Relaxed structures from a DFT study of these cases:
- an O vacancy with added N near the interface of amorphous SiO2 on amorphous InGaZnO4 (model 2)
- an O vacancy near the interface of amorphous SiO2 on amorphous InGaZnO4 (model 2)

They can include metastable forms and reference structures, such as a clean host or a free molecule. Learned potentials proposed many of the starting structures, and made any amorphous part.

A periodic cell (Ga20In20NO149Si35Zn20, charge +3, net moment 2 μB), relaxed in HSE06:
245
Lattice="11 0 0 0 11 0 0 0 26.7144" pbc="T T T"
In 8.284 5.599 0.045
In 10.953 9.07 0.023
O 6.918 1.329 0.137
O 1.346 6.895 0.053
O 3.538 9.101 0.065
Zn 8.926 1.066 0.175
Zn 10.622 3.366 0.56
O 7.168 3.843 0.593
O 6.734 6.847 0.713
Zn 5.814 0.026 0.924
O 6.778 9.383 0.939
O 9.703 10.504 0.987
Ga 2.515 10.508 1.059
Zn 2.793 7.634 1.18
O 9.882 7.789 1.297
Zn 2.295 2.591 1.642
Zn 0.029 6.248 1.638
O 9.434 2.329 1.763
O 3.98 6.31 1.792
O 1.521 9.098 1.797
O 4.179 10.974 1.833
O 0.886 4.087 1.928
O 1.56 0.853 2.059
O 9.083 5.31 2.053
In 8.549 9.122 2.214
Zn 10.463 0.714 2.41
In 7.885 3.428 2.639
In 5.79 6.661 2.581
O 3.378 3.341 2.999
O 1.323 6.684 3.08
In 2.864 5.299 3.26
O 6.532 2.017 3.395
O 7.475 7.657 3.427
Ga 4.453 10.222 3.514
O 8.853 10.743 3.512
O 6.788 5.094 3.644
Ga 1.548 8.453 3.615
Ga 8.609 6.041 3.746
In 0.111 3.544 3.765
O 3.441 8.72 3.853
O 6.224 10.149 3.904
Zn 1.809 0.614 4.046
Zn 4.704 2.369 3.985
Ga 7.309 0.617 4.326
O 0.158 1.576 4.252
O 9.224 4.032 4.387
O 3.696 0.605 4.509
O 4.399 6.247 4.506
O 0.819 9.873 4.577
O 9.779 6.869 4.834
Zn 9.995 0.058 5.12
O 1.507 4.536 5.167
Zn 6.846 8.638 5.15
Ga 5.742 5.133 5.287
O 8.501 1.297 5.607
O 4.551 3.635 5.608
Ga 3.659 7.679 5.571
O 1.728 7.702 5.671
In 0.214 6.185 6.069
O 6.582 6.733 6.142
Ga 2.783 3.613 6.233
O 4.937 8.968 6.178
O 8.198 9.587 6.2
O 6.005 0.939 6.314
In 9.006 3.156 6.374
O 7.04 4.21 6.363
Ga 0.999 9.383 6.442
In 4.166 0.067 6.531
O 2.533 1.795 6.673
O 10.938 10.92 6.846
Zn 6.062 2.701 7.113
Zn 7.685 0.326 7.246
O 9.495 5.13 7.192
Ga 7.749 5.776 7.22
O 3.898 6.614 7.202
O 2.558 9.897 7.307
Ga 0.854 1.358 7.44
O 10.823 2.862 7.477
Zn 5.532 7.646 7.588
O 10.799 8.416 7.643
Ga 8.968 8.823 7.63
O 2.779 4.1 8.011
O 7.944 2.191 8.123
O 0.907 6.043 8.132
O 8.206 7.31 8.32
Ga 2.757 5.93 8.426
Zn 10.853 4.439 8.624
O 4.396 0.417 8.775
Zn 3.197 2.257 8.765
O 5.283 3.029 8.88
O 8.157 10.028 8.886
O 6.893 5.389 8.991
In 3.47 9.576 9.11
O 1.533 1.155 9.178
Ga 0.475 7.682 9.255
O 5.166 8.316 9.363
Ga 5.39 4.666 9.62
O 2.39 7.611 9.573
Ga 8.523 2.631 9.774
Ga 8.512 6.123 9.799
O 9.248 4.343 10.14
Zn 9.581 10.581 10.108
O 3.764 5.457 10.193
O 9.877 1.476 10.251
O 10.242 6.776 10.257
In 5.36 1.472 10.354
In 6.832 8.976 10.407
Ga 0.603 2.025 10.462
O 0.067 9.299 10.498
O 0.958 3.87 10.604
O 3.575 2.488 10.786
O 7.29 2.169 11.12
Ga 3.663 7.433 11.121
Ga 2.765 4.047 11.233
O 7.783 7.138 11.184
O 3.216 9.454 11.219
O 5.833 10.716 11.406
O 8.467 9.758 11.611
N 5.868 4.738 11.724
Zn 10.563 4.91 11.689
In 1.394 10.238 11.779
O 1.033 1.243 12.077
O 5.304 7.981 12.094
In 9.679 8.051 12.07
O 4.99 4.357 12.492
In 7.463 0.329 12.637
O 2.844 6.74 12.595
Zn 7.337 3.34 12.736
O 10.594 6.394 12.868
In 4.511 9.77 12.941
O 2.397 4.054 13.024
In 6.832 6.656 12.98
O 0.563 9.016 13.396
O 10.31 3.664 13.496
O 8.082 4.921 13.509
O 6.315 1.984 13.557
Zn 1.173 7.044 13.584
O 9.099 0.76 13.716
In 1.021 2.514 13.682
O 2.64 10.439 13.711
O 8.306 7.824 13.862
In 3.481 5.407 14.165
O 5.837 10.653 14.237
O 5.405 6.334 14.487
Si 1.332 9.944 14.54
Si 9.241 4.32 14.55
O 0.337 0.183 14.857
Si 5.767 1.176 14.855
Si 9.692 0.149 15.064
O 4.278 1.668 15.229
O 8.357 3.21 15.334
O 2.167 6.622 15.285
O 1.852 2.822 15.424
Si 8.307 8.308 15.414
O 9.096 9.699 15.406
O 4.131 8.313 15.633
O 9.914 5.198 15.731
Si 5.432 7.352 15.793
O 6.723 8.286 15.817
O 1.64 9.125 15.872
O 6.766 1.315 16.112
Si 3.28 2.633 16.06
O 4.025 4.165 16.08
Si 2.641 7.898 16.191
O 9.418 1.062 16.352
Si 8.167 2.062 16.462
O 9.011 7.41 16.526
O 5.236 6.354 17.033
Si 9.489 5.99 17.109
Si 4.771 4.855 17.423
O 3.088 2.101 17.538
O 2.716 7.649 17.745
O 6.037 3.978 17.818
O 8.297 5.25 17.906
O 8.197 2.63 17.954
O 10.678 6.25 18.159
O 0.772 0.835 18.347
Si 7.509 3.973 18.512
O 3.72 4.896 18.617
Si 2.023 1.841 18.719
O 1.387 3.225 19.243
O 9.959 9.807 19.209
Si 2.693 7.97 19.335
Si 10.905 0.109 19.529
O 3.117 9.491 19.605
Si 10.944 6.599 19.736
O 2.978 1.145 19.818
O 1.228 7.562 19.839
O 7.449 3.916 20.111
O 3.743 7.038 20.103
Si 3.847 5.439 20.155
O 9.934 1.173 20.29
O 9.76 7.474 20.412
O 0.16 5.186 20.509
Si 9.351 9.033 20.547
Si 2.634 10.736 20.522
O 1.035 10.639 20.6
Si 1.272 4.012 20.652
O 5.282 5.139 20.737
O 7.756 9.068 20.878
O 2.682 4.729 20.998
Si 6.544 4.403 21.372
Si 9.394 0.623 21.725
O 7.777 0.54 21.821
O 0.999 2.9 21.79
O 9.864 10.027 21.774
O 3.26 10.766 21.979
Si 7.268 10.008 22.135
O 7.353 5.462 22.244
O 5.673 9.851 22.208
O 5.977 3.171 22.256
O 10.008 1.557 22.883
Si 4.485 10.605 22.984
Si 0.437 2.264 23.153
O 9.601 4.968 23.439
O 8.822 7.387 23.36
O 5.083 1.005 23.518
Si 8.252 5.877 23.508
Si 5.41 2.571 23.624
O 7.86 9.722 23.631
O 1.325 1.177 23.989
O 3.998 3.241 24.148
O 3.899 9.786 24.238
O 0.442 3.44 24.255
Si 8.866 8.666 24.343
O 0.924 5.96 24.374
Si 10.752 4.854 24.528
O 6.511 2.849 24.793
O 10.31 9.16 24.808
O 7.507 5.649 24.894
O 3.175 7.282 24.897
Si 4.007 8.612 25.314
Si 2.076 6.241 25.464
O 5.576 8.259 25.452
Si 1.144 1.201 25.603
Si 3.469 3.385 25.659
O 8.164 8.227 25.77
O 2.813 4.835 25.896
O 10.19 4.862 26.083
O 10.72 1.731 26.163
O 2.334 2.278 26.21
O 1.474 10.742 26.23
Si 6.33 2.801 26.397
Si 6.751 8.198 26.522
O 4.717 3.014 26.665

A periodic cell (Ga20In20NO149Si35Zn20, charge +3, net moment 2 μB), relaxed in HSE06:
245
Lattice="11 0 0 0 11 0 0 0 26.7144" pbc="T T T"
In 8.278 5.584 0.043
O 1.346 6.885 0.05
O 3.532 9.104 0.048
In 10.944 9.068 0.022
O 6.916 1.317 0.131
Zn 8.924 1.056 0.173
Zn 10.616 3.358 0.552
O 7.162 3.83 0.592
O 6.73 6.839 0.702
Zn 5.814 0.015 0.924
O 6.773 9.37 0.941
O 9.698 10.499 0.994
Ga 2.51 10.503 1.053
Zn 2.794 7.635 1.164
O 9.88 7.786 1.298
Zn 2.289 2.583 1.628
Zn 0.026 6.241 1.631
O 9.431 2.322 1.761
O 3.977 6.316 1.789
O 1.528 9.088 1.798
O 4.177 10.96 1.829
O 0.884 4.081 1.915
O 9.082 5.3 2.044
O 1.558 0.845 2.055
In 8.541 9.113 2.221
Zn 10.45 0.705 2.416
In 7.875 3.407 2.639
In 5.791 6.656 2.571
O 3.374 3.338 2.981
O 1.312 6.673 3.085
In 2.859 5.295 3.249
O 6.521 1.994 3.392
O 7.471 7.64 3.428
Ga 4.444 10.204 3.506
O 8.827 10.729 3.522
O 6.78 5.08 3.628
Ga 1.542 8.441 3.614
In 0.107 3.531 3.748
Ga 8.607 6.026 3.738
O 3.431 8.711 3.879
O 6.208 10.111 3.912
Zn 1.802 0.595 4.042
Zn 4.69 2.354 3.958
O 0.153 1.565 4.243
Ga 7.271 0.597 4.361
O 9.223 4.022 4.375
O 3.689 0.59 4.503
O 4.388 6.237 4.505
O 0.801 9.856 4.572
O 9.768 6.858 4.833
Zn 9.986 0.046 5.111
O 1.5 4.521 5.155
Zn 6.839 8.614 5.166
Ga 5.737 5.124 5.27
O 8.507 1.29 5.602
O 4.549 3.617 5.59
Ga 3.652 7.665 5.584
O 1.716 7.687 5.683
In 0.209 6.167 6.055
O 6.563 6.718 6.145
O 6.027 0.892 6.24
Ga 2.78 3.603 6.222
O 4.934 8.94 6.228
O 8.182 9.572 6.224
O 7.044 4.192 6.329
In 9.013 3.141 6.363
Ga 0.974 9.369 6.441
In 4.177 0.032 6.517
O 2.536 1.785 6.667
O 10.927 10.915 6.84
Zn 6.059 2.664 7.01
Zn 7.7 0.313 7.248
O 9.487 5.117 7.174
Ga 7.74 5.757 7.206
O 3.889 6.594 7.204
O 2.537 9.896 7.286
Ga 0.857 1.342 7.436
O 10.824 2.847 7.484
Zn 5.513 7.608 7.635
O 10.774 8.416 7.661
Ga 8.94 8.805 7.66
O 2.775 4.097 7.995
O 7.949 2.164 8.108
O 0.884 6.029 8.13
O 8.165 7.289 8.33
Ga 2.732 5.928 8.425
Zn 10.825 4.436 8.611
O 4.436 0.352 8.737
Zn 3.212 2.235 8.721
O 5.263 2.95 8.763
O 6.867 5.354 8.95
O 8.121 9.999 8.921
In 3.421 9.572 9.098
O 1.561 1.135 9.168
Ga 0.454 7.669 9.263
Ga 5.345 4.589 9.494
O 5.082 8.224 9.463
O 2.361 7.618 9.558
Ga 8.559 2.589 9.751
Ga 8.466 6.096 9.809
O 9.248 4.319 10.121
O 3.773 5.443 10.133
Zn 9.556 10.559 10.132
O 9.922 1.446 10.224
O 10.203 6.761 10.249
In 5.394 1.455 10.302
Ga 0.639 2.019 10.452
In 6.793 8.949 10.466
O 0.049 9.282 10.529
O 0.989 3.863 10.632
O 3.615 2.486 10.735
O 7.347 2.082 11.094
Ga 3.751 7.481 11.068
Ga 2.816 4.053 11.182
O 7.748 7.088 11.216
O 3.216 9.479 11.211
O 5.827 10.729 11.403
N 5.848 4.344 11.491
O 8.45 9.731 11.64
Zn 10.572 4.931 11.663
In 1.391 10.241 11.787
O 1.072 1.26 12.076
In 9.676 8.038 12.074
O 5.361 8.061 12.15
O 5.364 5.079 12.351
O 2.912 6.78 12.542
In 7.458 0.338 12.641
Zn 7.362 3.335 12.678
O 10.658 6.416 12.846
In 4.509 9.825 12.947
O 2.606 4.04 12.996
In 6.844 6.712 13.072
O 8.111 4.929 13.448
O 0.587 9.044 13.416
O 6.301 2.04 13.533
O 10.365 3.704 13.48
Zn 1.242 7.099 13.531
In 1.103 2.578 13.641
O 9.102 0.778 13.704
O 2.655 10.473 13.723
O 8.355 7.83 13.918
In 3.558 5.478 14.137
O 5.843 10.712 14.238
Si 9.267 4.352 14.515
O 5.427 6.422 14.585
Si 1.348 9.982 14.556
Si 5.768 1.241 14.842
O 0.355 0.225 14.853
Si 9.711 0.19 15.056
O 4.28 1.736 15.219
O 2.23 6.694 15.24
O 8.383 3.245 15.302
O 1.867 2.928 15.403
O 9.131 9.739 15.422
Si 8.348 8.349 15.462
O 9.905 5.249 15.704
O 4.163 8.397 15.738
Si 5.458 7.431 15.891
O 6.767 8.344 15.881
O 1.656 9.172 15.894
O 6.772 1.381 16.094
Si 3.288 2.708 16.052
O 4.05 4.229 16.091
Si 2.657 7.942 16.208
O 9.429 1.107 16.338
Si 8.182 2.111 16.441
O 9.062 7.461 16.575
Si 9.512 6.013 17.108
O 5.259 6.416 17.119
Si 4.786 4.902 17.445
O 3.069 2.139 17.513
O 6.051 4.013 17.82
O 2.67 7.628 17.754
O 8.218 2.673 17.935
O 8.309 5.286 17.901
O 10.708 6.229 18.161
O 0.767 0.85 18.332
Si 7.523 4.006 18.508
O 3.724 4.898 18.63
Si 2.019 1.856 18.701
O 1.385 3.231 19.246
O 9.964 9.812 19.195
Si 2.68 7.966 19.341
Si 10.904 0.119 19.514
O 3.11 9.49 19.59
Si 10.945 6.593 19.741
O 2.986 1.145 19.781
O 1.222 7.564 19.869
O 7.457 3.936 20.107
O 3.738 7.042 20.108
Si 3.844 5.442 20.168
O 9.928 1.176 20.278
O 9.75 7.472 20.391
O 0.155 5.185 20.523
Si 9.352 9.034 20.53
Si 2.637 10.744 20.499
O 1.038 10.657 20.586
Si 1.271 4.013 20.657
O 5.278 5.141 20.751
O 7.757 9.071 20.861
O 2.679 4.732 21.008
Si 6.548 4.407 21.371
Si 9.392 0.621 21.713
O 7.776 0.538 21.811
O 1.001 2.893 21.79
O 9.866 10.026 21.759
O 3.268 10.781 21.954
Si 7.268 10.005 22.121
O 7.353 5.467 22.245
O 5.674 9.846 22.194
O 5.989 3.168 22.252
O 10.005 1.552 22.874
Si 4.484 10.602 22.967
Si 0.435 2.256 23.148
O 9.599 4.96 23.436
O 8.832 7.383 23.36
O 5.086 0.998 23.509
Si 8.255 5.876 23.507
Si 5.415 2.564 23.616
O 7.86 9.716 23.616
O 1.32 1.166 23.984
O 4.001 3.234 24.14
O 3.891 9.774 24.213
O 0.439 3.43 24.253
Si 8.866 8.667 24.337
O 0.923 5.95 24.37
Si 10.751 4.846 24.524
O 6.513 2.84 24.789
O 10.307 9.166 24.806
O 7.507 5.649 24.892
O 3.176 7.273 24.893
Si 4.003 8.61 25.299
O 5.574 8.264 25.445
Si 2.076 6.231 25.459
Si 1.138 1.192 25.597
Si 3.467 3.374 25.649
O 8.162 8.233 25.765
O 2.814 4.825 25.89
O 10.188 4.855 26.078
O 10.714 1.723 26.158
O 2.331 2.268 26.201
O 1.465 10.734 26.227
Si 6.327 2.789 26.392
Si 6.749 8.194 26.515
O 4.714 2.999 26.658

A periodic cell (Ga20In20NO149Si35Zn20, charge +2, net moment 1 μB), relaxed in HSE06:
245
Lattice="11 0 0 0 11 0 0 0 26.7144" pbc="T T T"
In 0 8.995 0.028
O 6.948 1.393 0.132
In 8.355 5.677 0.055
O 3.535 9.044 0.096
Zn 9.002 1.103 0.175
Zn 10.701 3.464 0.597
O 7.217 3.891 0.562
O 6.744 6.868 0.74
Zn 5.842 0.081 0.89
O 6.782 9.417 0.924
O 9.739 10.501 0.96
Ga 2.544 10.489 1.056
Zn 2.699 7.552 1.195
O 9.794 7.793 1.307
Zn 2.342 2.559 1.675
O 9.499 2.354 1.768
O 3.974 6.259 1.75
O 1.493 9.133 1.807
O 4.213 10.989 1.802
O 0.968 4.044 2.024
O 1.603 0.836 2.095
O 9.047 5.299 2.081
In 8.518 9.165 2.211
Zn 10.732 6.465 2.291
Zn 10.542 0.702 2.374
In 7.887 3.404 2.584
In 5.75 6.652 2.584
O 3.479 3.311 2.983
O 1.477 6.776 2.982
In 2.853 5.235 3.21
O 6.573 1.997 3.376
O 7.457 7.633 3.461
Ga 4.51 10.247 3.483
O 8.915 10.757 3.502
Ga 1.635 8.529 3.623
O 6.743 5.061 3.652
In 0.06 3.543 3.798
Ga 8.484 5.968 3.8
O 3.514 8.737 3.812
O 6.286 10.165 3.863
Zn 4.768 2.365 4.019
Zn 1.863 0.685 4.099
Ga 7.379 0.615 4.3
O 0.17 1.58 4.269
O 9.145 3.99 4.387
O 10.043 6.676 4.438
O 3.764 0.608 4.499
O 4.394 6.235 4.483
O 0.876 9.923 4.598
Zn 10.04 0.086 5.128
O 1.508 4.559 5.127
Zn 6.816 8.654 5.146
Ga 5.713 5.125 5.313
Ga 3.678 7.667 5.547
O 8.511 1.282 5.629
O 4.545 3.627 5.622
O 1.752 7.723 5.617
In 0.226 6.239 6.075
O 6.601 6.713 6.139
O 4.956 8.969 6.122
Ga 2.758 3.595 6.19
O 8.216 9.561 6.158
O 6.004 0.964 6.373
In 8.971 3.172 6.384
O 7.022 4.21 6.397
Ga 1.028 9.414 6.444
In 4.165 0.091 6.539
O 2.468 1.772 6.54
O 10.937 10.922 6.885
O 9.507 5.22 7.098
Zn 7.692 0.337 7.249
Zn 6.05 2.719 7.199
O 3.907 6.613 7.178
Ga 7.723 5.768 7.282
O 2.594 9.881 7.302
Ga 0.842 1.402 7.422
O 10.805 2.909 7.432
O 10.805 8.345 7.521
Zn 5.539 7.663 7.551
Ga 8.99 8.837 7.605
O 2.723 4.072 7.962
O 7.96 2.234 8.147
O 0.935 6.064 8.151
O 8.206 7.347 8.331
Ga 2.801 5.894 8.433
Zn 10.897 4.457 8.607
O 4.367 0.462 8.771
Zn 3.204 2.337 8.817
O 8.228 10.08 8.838
O 5.269 3.091 8.943
O 6.992 5.348 9.039
O 1.543 1.259 9.139
In 3.508 9.581 9.12
Ga 0.52 7.757 9.231
O 5.273 8.427 9.266
O 2.438 7.636 9.55
Ga 8.558 2.684 9.793
Ga 5.499 4.68 9.818
Ga 8.581 6.178 9.817
Zn 9.681 10.62 10.04
O 9.352 4.395 10.113
O 3.762 5.484 10.134
O 0.261 9.47 10.216
O 9.911 1.53 10.264
O 10.248 6.962 10.285
In 6.922 8.999 10.341
In 5.359 1.481 10.354
Ga 0.653 2.065 10.492
O 1.035 3.893 10.659
O 3.555 2.431 10.836
O 7.296 2.21 11.119
Ga 3.603 7.356 11.125
O 7.769 7.157 11.183
O 3.24 9.458 11.211
Ga 2.877 4.04 11.368
O 5.897 10.701 11.367
O 8.567 9.777 11.563
In 1.409 10.227 11.733
N 5.8 4.79 11.771
Zn 10.621 4.821 11.762
O 1.024 1.214 12.087
O 5.224 7.91 12.056
In 9.595 8.006 12.171
O 4.683 4.489 12.403
In 7.505 0.382 12.565
O 2.757 6.648 12.566
Zn 7.122 3.436 12.728
O 10.525 6.329 12.903
In 6.735 6.536 12.914
In 4.526 9.73 12.893
O 2.302 3.998 13.123
O 0.506 8.969 13.305
O 6.278 1.959 13.543
O 10.296 3.591 13.514
O 8.069 4.877 13.569
Zn 1.133 6.946 13.585
In 0.999 2.438 13.734
O 2.606 10.354 13.693
O 9.062 0.725 13.758
O 8.167 7.779 13.85
In 3.504 5.345 14.156
O 5.811 10.614 14.205
O 5.378 6.331 14.515
Si 1.279 9.867 14.483
Si 9.223 4.244 14.565
O 0.295 0.103 14.847
Si 5.743 1.126 14.832
Si 9.656 0.074 15.081
O 4.259 1.617 15.234
O 2.161 6.55 15.274
O 8.364 3.136 15.378
Si 8.233 8.246 15.405
O 9.078 9.607 15.382
O 1.802 2.66 15.51
O 9.93 5.113 15.745
O 4.086 8.292 15.662
Si 5.391 7.334 15.816
O 1.552 9.023 15.809
O 6.675 8.279 15.885
O 6.738 1.25 16.096
Si 3.261 2.56 16.089
O 3.986 4.104 16.098
Si 2.592 7.841 16.17
O 9.376 0.954 16.393
Si 8.139 1.98 16.48
O 8.955 7.317 16.48
O 5.188 6.319 17.046
Si 9.472 5.925 17.093
Si 4.737 4.813 17.424
O 3.13 2.05 17.588
O 2.635 7.622 17.733
O 6.01 3.942 17.819
O 8.295 5.171 17.897
O 8.137 2.544 17.979
O 10.637 6.244 18.157
O 0.778 0.816 18.375
Si 7.482 3.916 18.51
O 3.699 4.861 18.631
Si 2.035 1.817 18.749
O 1.399 3.212 19.246
O 9.936 9.801 19.23
Si 2.645 7.96 19.315
Si 10.896 0.093 19.548
O 3.079 9.481 19.577
Si 10.909 6.588 19.733
O 1.186 7.561 19.845
O 2.96 1.126 19.881
O 7.425 3.908 20.112
O 3.705 7.037 20.077
Si 3.833 5.441 20.152
O 9.937 1.163 20.315
O 9.725 7.461 20.418
O 0.15 5.173 20.497
Si 2.612 10.697 20.543
Si 9.33 9.024 20.568
O 1.015 10.604 20.622
Si 1.271 4.007 20.65
O 5.281 5.187 20.726
O 7.736 9.079 20.91
O 2.676 4.731 21.008
Si 6.532 4.431 21.365
Si 9.407 0.615 21.755
O 0.998 2.89 21.783
O 9.854 10.011 21.796
O 7.79 0.551 21.858
O 3.231 10.666 22.002
O 5.941 3.212 22.244
O 7.351 5.476 22.246
Si 7.266 10.024 22.172
O 5.672 9.891 22.253
O 10.04 1.538 22.91
Si 4.464 10.632 23.012
Si 0.461 2.272 23.165
O 9.604 4.976 23.42
O 8.82 7.397 23.365
O 4.998 1.079 23.471
Si 8.256 5.882 23.513
Si 5.372 2.628 23.617
O 7.858 9.729 23.663
O 1.372 1.214 24.009
O 3.992 3.34 24.158
O 0.46 3.466 24.238
O 0.927 5.986 24.29
O 3.937 9.871 24.324
Si 8.871 8.668 24.361
Si 10.765 4.878 24.505
O 6.502 2.861 24.766
O 3.215 7.327 24.776
O 10.309 9.162 24.825
O 7.53 5.651 24.908
Si 4.015 8.628 25.329
Si 2.066 6.35 25.372
O 5.586 8.265 25.456
Si 1.2 1.253 25.628
Si 3.473 3.499 25.676
O 8.168 8.208 25.782
O 2.782 4.941 25.887
O 10.216 4.885 26.057
O 10.783 1.797 26.192
O 2.373 2.356 26.228
O 1.535 10.794 26.235
Si 6.353 2.864 26.375
Si 6.751 8.207 26.534
O 1.329 7.118 26.591
O 4.748 3.133 26.655

A periodic cell (Ga20In20NO149Si35Zn20, charge +1), relaxed in HSE06:
245
Lattice="11 0 0 0 11 0 0 0 26.7144" pbc="T T T"
In 10.999 9.003 0.045
O 6.953 1.398 0.13
In 8.357 5.688 0.067
O 3.524 9.046 0.097
Zn 9.01 1.113 0.19
Zn 10.702 3.475 0.611
O 7.219 3.897 0.561
O 6.734 6.872 0.744
Zn 5.855 0.094 0.908
O 6.791 9.427 0.925
O 9.744 10.512 0.972
Ga 2.542 10.499 1.071
Zn 2.69 7.553 1.207
O 9.784 7.804 1.318
Zn 2.339 2.562 1.7
O 3.976 6.259 1.746
O 9.494 2.361 1.763
O 1.483 9.143 1.807
O 4.221 10.988 1.798
O 0.968 4.043 2.034
O 1.616 0.84 2.118
O 9.046 5.306 2.084
In 8.514 9.183 2.233
Zn 10.719 6.494 2.331
Zn 10.548 0.715 2.399
In 7.89 3.41 2.593
In 5.745 6.653 2.598
O 3.499 3.327 2.975
O 1.487 6.794 2.965
In 2.854 5.244 3.221
O 6.578 2 3.375
O 7.461 7.635 3.463
Ga 4.524 10.249 3.483
O 8.914 10.777 3.511
Ga 1.642 8.543 3.631
O 6.743 5.064 3.658
In 0.063 3.567 3.821
Ga 8.482 5.966 3.816
O 3.523 8.74 3.789
O 6.305 10.175 3.848
Zn 4.78 2.381 4.029
Zn 1.876 0.726 4.158
Ga 7.374 0.634 4.338
O 0.158 1.594 4.254
O 9.139 4.004 4.389
O 10.056 6.676 4.429
O 3.796 0.614 4.492
O 4.406 6.247 4.475
O 0.889 9.945 4.6
Zn 10.038 0.088 5.139
O 1.516 4.586 5.111
Zn 6.83 8.662 5.147
Ga 5.713 5.131 5.331
Ga 3.684 7.677 5.542
O 8.532 1.306 5.64
O 4.54 3.642 5.612
O 1.76 7.735 5.599
In 0.212 6.269 6.112
O 6.611 6.721 6.137
O 4.969 8.982 6.086
O 8.244 9.57 6.136
Ga 2.752 3.597 6.171
O 6.037 0.993 6.358
O 2.421 1.771 6.423
In 8.983 3.2 6.406
O 7.018 4.218 6.411
Ga 1.042 9.432 6.447
In 4.198 0.105 6.534
O 10.944 10.932 6.888
O 9.51 5.24 7.086
O 3.92 6.617 7.158
Zn 7.72 0.36 7.268
Zn 6.079 2.732 7.27
Ga 7.725 5.78 7.299
O 2.621 9.894 7.28
Ga 0.85 1.423 7.404
O 10.83 2.941 7.421
Zn 5.544 7.682 7.538
O 10.821 8.338 7.495
Ga 9.001 8.848 7.599
O 2.731 4.066 7.941
O 7.979 2.257 8.153
O 0.962 6.069 8.159
O 8.229 7.357 8.322
Ga 2.833 5.893 8.432
O 4.389 0.517 8.734
Zn 10.99 4.433 8.679
Zn 3.239 2.376 8.841
O 8.244 10.098 8.816
O 5.286 3.141 9.001
O 1.586 1.276 9.095
O 7.017 5.362 9.052
In 3.508 9.641 9.125
Ga 0.546 7.778 9.234
O 5.295 8.517 9.203
O 2.464 7.672 9.531
Ga 8.591 2.685 9.809
Ga 8.616 6.188 9.818
Ga 5.549 4.724 9.928
Zn 9.7 10.616 10.023
O 9.377 4.4 10.118
O 3.763 5.516 10.12
O 9.96 1.527 10.219
O 0.31 9.511 10.152
O 10.271 6.995 10.286
In 5.373 1.498 10.376
In 6.909 8.999 10.364
Ga 0.704 2.05 10.477
O 1.05 3.887 10.602
O 3.526 2.382 10.85
O 7.343 2.132 11.098
Ga 3.605 7.343 11.099
O 7.787 7.171 11.168
O 3.237 9.543 11.187
Ga 2.939 4.019 11.415
O 5.907 10.708 11.37
O 8.591 9.781 11.543
In 1.39 10.211 11.75
N 5.816 4.776 11.816
Zn 10.652 4.777 11.793
O 5.227 7.948 11.971
O 1.021 1.209 12.088
In 9.56 7.988 12.203
In 7.553 0.411 12.523
O 4.554 4.452 12.456
O 2.747 6.812 12.598
Zn 6.98 3.464 12.695
O 10.502 6.306 12.907
In 6.675 6.485 12.85
In 4.513 9.732 12.867
O 2.139 4.104 13.085
O 0.452 8.971 13.304
O 6.318 1.903 13.545
O 10.246 3.548 13.501
O 8.028 4.851 13.621
Zn 1.104 6.92 13.594
In 0.976 2.451 13.723
O 2.577 10.316 13.701
O 9.07 0.673 13.785
O 8.098 7.763 13.834
In 3.513 5.386 14.069
O 5.757 10.57 14.23
O 5.357 6.395 14.505
Si 1.25 9.839 14.49
Si 9.181 4.197 14.567
Si 5.735 1.086 14.821
O 0.289 0.078 14.895
Si 9.649 0.021 15.108
O 4.26 1.625 15.204
O 2.164 6.517 15.272
O 8.368 3.079 15.414
Si 8.201 8.209 15.39
O 9.099 9.539 15.386
O 1.809 2.657 15.486
O 9.934 5.048 15.748
O 4.063 8.302 15.717
Si 5.377 7.354 15.823
O 1.512 8.973 15.806
O 6.663 8.297 15.919
O 6.708 1.205 16.109
Si 3.269 2.565 16.062
O 3.99 4.101 16.092
Si 2.572 7.809 16.169
O 9.335 0.875 16.433
O 8.91 7.244 16.448
Si 8.112 1.921 16.497
O 5.197 6.313 17.044
Si 9.467 5.877 17.074
Si 4.739 4.808 17.405
O 3.123 2.038 17.561
O 2.59 7.582 17.737
O 6.006 3.934 17.821
O 8.319 5.113 17.915
O 8.098 2.484 18.002
O 10.624 6.243 18.142
O 0.774 0.801 18.365
Si 7.473 3.877 18.511
O 3.706 4.851 18.623
Si 2.036 1.803 18.722
O 1.397 3.192 19.234
O 9.935 9.788 19.232
Si 2.624 7.939 19.308
Si 10.895 0.083 19.54
O 3.063 9.461 19.567
Si 10.894 6.573 19.718
O 2.962 1.109 19.855
O 1.168 7.549 19.86
O 7.411 3.886 20.117
Si 3.83 5.43 20.14
O 3.69 7.026 20.076
O 9.937 1.151 20.312
O 9.711 7.445 20.413
O 0.141 5.154 20.478
Si 2.611 10.686 20.526
Si 1.267 3.993 20.634
Si 9.328 9.011 20.568
O 1.013 10.601 20.619
O 5.274 5.187 20.736
O 7.735 9.072 20.916
O 2.671 4.717 20.993
Si 6.525 4.423 21.365
Si 9.413 0.603 21.753
O 0.997 2.88 21.775
O 9.855 9.998 21.796
O 7.795 0.544 21.861
O 3.238 10.663 21.984
O 5.93 3.206 22.245
Si 7.27 10.019 22.178
O 7.347 5.463 22.251
O 5.676 9.889 22.26
O 10.047 1.526 22.908
Si 4.459 10.628 23.009
Si 0.466 2.268 23.161
O 9.607 4.977 23.418
O 8.813 7.393 23.366
O 4.988 1.075 23.474
Si 8.254 5.875 23.515
Si 5.366 2.625 23.621
O 7.862 9.726 23.669
O 1.377 1.216 24.012
O 3.989 3.341 24.162
O 0.461 3.468 24.227
O 0.93 5.986 24.29
O 3.925 9.865 24.315
Si 8.871 8.661 24.368
Si 10.767 4.878 24.505
O 6.5 2.859 24.765
O 3.22 7.325 24.777
O 10.309 9.152 24.836
O 7.535 5.643 24.913
Si 4.011 8.631 25.334
Si 2.067 6.353 25.376
O 5.585 8.281 25.461
Si 1.203 1.262 25.634
Si 3.474 3.502 25.683
O 8.163 8.198 25.784
O 2.783 4.945 25.889
O 10.216 4.886 26.054
O 10.786 1.81 26.19
O 2.376 2.361 26.23
O 1.537 10.805 26.243
Si 6.357 2.869 26.376
Si 6.749 8.213 26.543
O 1.328 7.125 26.588
O 4.752 3.138 26.655
